Relaxed crystal structures

InAl4Sb5 (I-4), relaxed in r2SCAN+rVV10:
{"group": "I-4", "cell": {"a": 9.84, "c": 6.226}, "sites": [["In", "2a", 0, 0, 0], ["Al", "8g", 0.1972, 0.4002, -0.0003], ["Sb", "2c", 0, 0.5, 0.25], ["Sb", "8g", 0.2075, 0.8953, 0.263]]}

In2Al3Sb5 (C2), relaxed in r2SCAN+rVV10:
{"group": "C2", "cell": {"a": 14.072, "b": 6.301, "c": 9.954, "beta": 135.06}, "sites": [["In", "4c", 0.4032, 0, 0.2033], ["Al", "2a", 0, -0.0007, 0], ["Al", "4c", 0.7975, 0.0001, 0.4008], ["Sb", "2b", 0, 0.7764, 0.5], ["Sb", "4c", 0.8925, 0.237, 0.6973], ["Sb", "4c", 0.3029, 0.2495, 0.891]]}

In2Al3Sb5 (C2221), relaxed in r2SCAN+rVV10:
{"group": "C222_1", "cell": {"a": 31.446, "b": 6.298, "c": 6.3}, "sites": [["In", "4a", 0.1515, 0, 0], ["In", "4a", 0.55, 0, 0], ["Al", "4a", 0.7509, 0, 0], ["Al", "4a", 0.9489, 0, 0], ["Al", "4a", 0.3482, 0, 0], ["Sb", "4b", 0, 0.2269, 0.25], ["Sb", "8c", 0.1011, 0.2522, 0.7303], ["Sb", "8c", 0.2025, 0.2625, 0.2576]]}

In2Al3Sb5 (Cmc21), relaxed in r2SCAN+rVV10:
{"group": "Cmc2_1", "cell": {"a": 22.179, "b": 7.685, "c": 7.316}, "sites": [["In", "8b", 0.3974, 0.3296, 0], ["Al", "4a", 0, 0.3376, -0.0005], ["Al", "8b", 0.2007, 0.3352, -0.0021], ["Sb", "4a", 0, 0.3422, 0.3637], ["Sb", "8b", 0.2059, 0.3422, 0.3642], ["Sb", "8b", 0.4, 0.3202, 0.3857]]}
